Relaxed structures from a DFT study of one Bi atom on free-standing monolayer 1H-WS2 with a vacancy of one W and all its six S neighbours

They can include metastable forms and reference structures, such as a clean host or a free molecule. Learned potentials proposed many of the starting structures, and made any amorphous part.

A slab (BiS48W26, net moment 1 μB), relaxed in r2SCAN+rVV10:
75
Lattice="14.2655 8.2362 0 -14.2655 8.2362 0 0 0 17" pbc="T T F"
S 2.968 1.738 6.948
S -1.546 4.491 6.942
S 1.543 4.495 6.941
S -7.936 4.603 6.942
S -4.733 4.563 6.946
S 4.723 4.555 6.949
S 7.931 4.604 6.944
S -6.368 7.347 6.947
S -3.164 7.326 6.948
S -0.003 7.335 6.943
S 3.157 7.328 6.947
S 6.358 7.345 6.948
S -9.627 7.357 6.939
S 9.622 7.362 6.942
S -7.982 10.087 6.947
S -4.749 10.107 6.947
S -1.565 10.138 6.948
S 1.558 10.138 6.947
S 4.738 10.11 6.947
S 7.966 10.086 6.946
S -3.102 12.921 6.941
S 3.099 12.928 6.939
S -0.002 13.066 6.948
S -3.009 1.759 6.952
Bi 0.02 0.011 8.5
W -4.694 2.732 8.501
W -1.424 2.703 8.501
W 1.404 2.709 8.5
W 4.672 2.721 8.5
W -9.548 5.534 8.5
W -6.34 5.504 8.5
W -3.144 5.469 8.5
W -0.002 5.471 8.5
W 3.136 5.47 8.5
W 6.33 5.502 8.5
W 9.545 5.536 8.501
W -11.249 8.118 8.5
W 11.231 8.151 8.501
W -7.987 8.258 8.5
W -4.76 8.26 8.5
W -1.581 8.272 8.5
W 1.573 8.273 8.5
W 4.751 8.262 8.5
W 7.976 8.257 8.5
W -6.359 11.006 8.5
W 6.348 11.007 8.5
W -3.15 11.054 8.5
W -0.002 11.099 8.5
W 3.139 11.057 8.5
W -1.626 13.934 8.501
W 1.629 13.952 8.5
S -3.008 1.759 10.049
S 2.968 1.737 10.052
S -1.546 4.491 10.059
S 1.543 4.495 10.06
S -7.936 4.603 10.058
S -4.733 4.563 10.055
S 4.723 4.555 10.052
S 7.93 4.604 10.057
S -6.368 7.347 10.053
S -3.163 7.326 10.053
S -0.003 7.335 10.057
S 3.156 7.328 10.053
S 6.358 7.346 10.053
S -9.627 7.357 10.062
S 9.621 7.362 10.059
S -7.982 10.087 10.054
S -4.749 10.107 10.053
S -1.565 10.138 10.052
S 1.558 10.138 10.053
S 4.738 10.11 10.053
S 7.966 10.086 10.055
S -3.102 12.921 10.06
S 3.099 12.928 10.062
S -0.002 13.066 10.052

A slab (BiS48W26, net moment 1 μB), relaxed in r2SCAN+rVV10:
75
Lattice="14.2655 8.2362 0 -14.2655 8.2362 0 0 0 17" pbc="T T F"
S -2.97 1.718 6.948
S 2.97 1.719 6.948
S -4.727 4.532 6.947
S -1.541 4.473 6.938
S 1.538 4.472 6.939
S 4.725 4.533 6.946
S -7.935 4.582 6.943
S 7.933 4.583 6.943
S -9.621 7.342 6.94
S -6.361 7.323 6.947
S -3.161 7.301 6.946
S -0.001 7.315 6.942
S 3.159 7.301 6.946
S 6.359 7.323 6.947
S 9.619 7.342 6.94
S -7.979 10.065 6.948
S -4.745 10.087 6.947
S -1.567 10.108 6.945
S 1.565 10.108 6.945
S 4.743 10.086 6.947
S 7.978 10.065 6.948
S -3.098 12.905 6.941
S 3.097 12.903 6.941
S -0.001 13.004 6.952
Bi -0.005 0.028 8.499
W -4.674 2.702 8.5
W -1.389 2.688 8.5
W 1.387 2.688 8.5
W 4.673 2.703 8.5
W -3.14 5.443 8.5
W 3.138 5.443 8.5
W -9.549 5.515 8.5
W -6.334 5.479 8.5
W -0.001 5.453 8.5
W 6.332 5.479 8.5
W 9.547 5.516 8.5
W -11.236 8.115 8.5
W 11.236 8.113 8.5
W -7.98 8.234 8.5
W -4.755 8.237 8.5
W -1.579 8.247 8.5
W 1.577 8.247 8.5
W 4.753 8.236 8.5
W 7.979 8.234 8.5
W -6.355 10.984 8.5
W -3.146 11.032 8.5
W 3.144 11.031 8.5
W 6.354 10.984 8.5
W -0.001 11.057 8.5
W -1.611 13.906 8.5
W 1.609 13.903 8.5
S -0.001 13.004 10.048
S -2.97 1.717 10.052
S 2.97 1.719 10.052
S -4.727 4.532 10.053
S -1.541 4.473 10.062
S 1.538 4.473 10.062
S 4.725 4.533 10.053
S -7.935 4.582 10.057
S 7.933 4.583 10.057
S -9.621 7.342 10.059
S -6.361 7.323 10.053
S -3.161 7.301 10.053
S -0.001 7.315 10.058
S 3.159 7.301 10.053
S 6.359 7.323 10.053
S 9.619 7.342 10.06
S -7.979 10.065 10.052
S -4.745 10.087 10.052
S -1.567 10.109 10.055
S 1.565 10.108 10.054
S 4.743 10.086 10.052
S 7.977 10.065 10.052
S -3.099 12.905 10.059
S 3.097 12.903 10.059
